Relaxed surfaces of Mg6B14SO30 (F23)

Miller indices refer to the conventional cell with roughly a = 12.2 Å. A slab's termination, or an adsorbate's site, needn't be the most stable one. Unless it was free, the lattice is the bulk crystal's, which may come from another functional.

A (111) slab (28 B, 12 Mg, 60 O and 2 S atoms), relaxed in r2SCAN with the first 47 atoms held:
102
Lattice="8.6123 0 0 -4.3061 7.4585 0 0 0 27.5491" pbc="T T F"
O 3.566 0.852 11.121
O 6.091 2.662 11.121
O 3.261 3.944 11.121
B 2.146 1.239 11.159
B 6.466 1.239 11.159
B 4.306 4.98 11.159
O 1.369 0.033 11.494
O 7.899 1.169 11.494
O 3.65 6.256 11.494
O 5.675 0.489 12.149
O 1.892 2.299 12.149
O 5.351 4.671 12.149
B 4.306 0.857 12.347
B 2.896 3.301 12.347
B 5.717 3.301 12.347
O 4.306 2.486 12.923
Mg 0 2.309 13.048
Mg -2.306 6.304 13.048
Mg 2.306 6.304 13.048
O 3.677 0.062 13.357
O 6.72 3.153 13.357
O 2.521 4.243 13.357
O 1.197 0.691 14.192
O 7.415 0.691 14.192
O 4.306 6.076 14.192
O 0.713 3.394 14.64
O -1.724 5.144 14.64
O 1.01 6.379 14.64
S 0 0 14.681
B 4.306 2.486 14.65
B -2.146 3.733 14.686
B 2.146 3.733 14.686
B 0 7.45 14.686
O 4.935 1.268 15.064
O 2.937 2.55 15.064
O 5.046 3.64 15.064
O -1.369 3.015 15.712
O 2.38 4.765 15.712
O -1.01 7.137 15.712
B 0 3.393 15.88
B -1.367 5.762 15.88
B 1.367 5.762 15.88
O 0 0 16.147
Mg 2 1.155 16.314
Mg 6.612 1.155 16.314
Mg 4.306 5.149 16.314
O 0 4.972 16.439
O 4.153 1.076 6.826
O 5.607 3.061 6.833
O 3.16 3.328 6.83
S 4.306 2.487 7.119
O 6.79 0.121 7.633
O 1.016 1.519 7.633
O 5.113 5.821 7.633
B 0.188 2.486 8.052
B 0 4.973 8.14
B -2.248 6.054 8.051
B 2.06 6.379 8.051
O 0.69 3.8 8.157
O -1.361 4.963 8.157
O 0.671 6.157 8.156
O -1.012 2.198 8.624
O 2.909 5.484 8.624
O -1.897 7.238 8.623
B 1.334 0.769 8.804
B 7.28 0.771 8.804
O 4.305 2.484 8.756
B 4.305 5.92 8.804
O 0 0 9.241
Mg 4.268 0.534 9.188
Mg 6.014 3.428 9.186
Mg 2.635 3.495 9.187
O 6.261 0.655 9.819
O 1.743 1.709 9.819
O 4.914 5.094 9.819
B 0 0 11.299
O 0.624 2.592 16.841
O -2.369 5.608 16.882
O 1.777 6.68 16.902
O 7.458 1.52 18.123
O 3.628 5.604 18.12
O 1.741 0.187 18.151
B -0.095 2.514 18.165
B -2.117 6.293 18.229
B 0.004 4.994 18.336
B 2.193 6.083 18.258
O -0.735 3.813 18.542
O 1.381 4.918 18.598
O -0.667 6.214 18.603
O 0.941 2.273 19.095
B 4.448 5.087 19.11
O -2.838 5.44 19.207
O 2.055 7.066 19.254
B 7.264 0.781 19.495
B 1.274 0.891 19.455
Mg 6.243 3.456 19.676
Mg 4.513 0.386 19.806
Mg 2.457 3.085 19.817
O 4.173 3.929 19.778
O -0.004 0.366 19.975
O 2.615 1.109 20.192
O 6.289 1.635 20.239
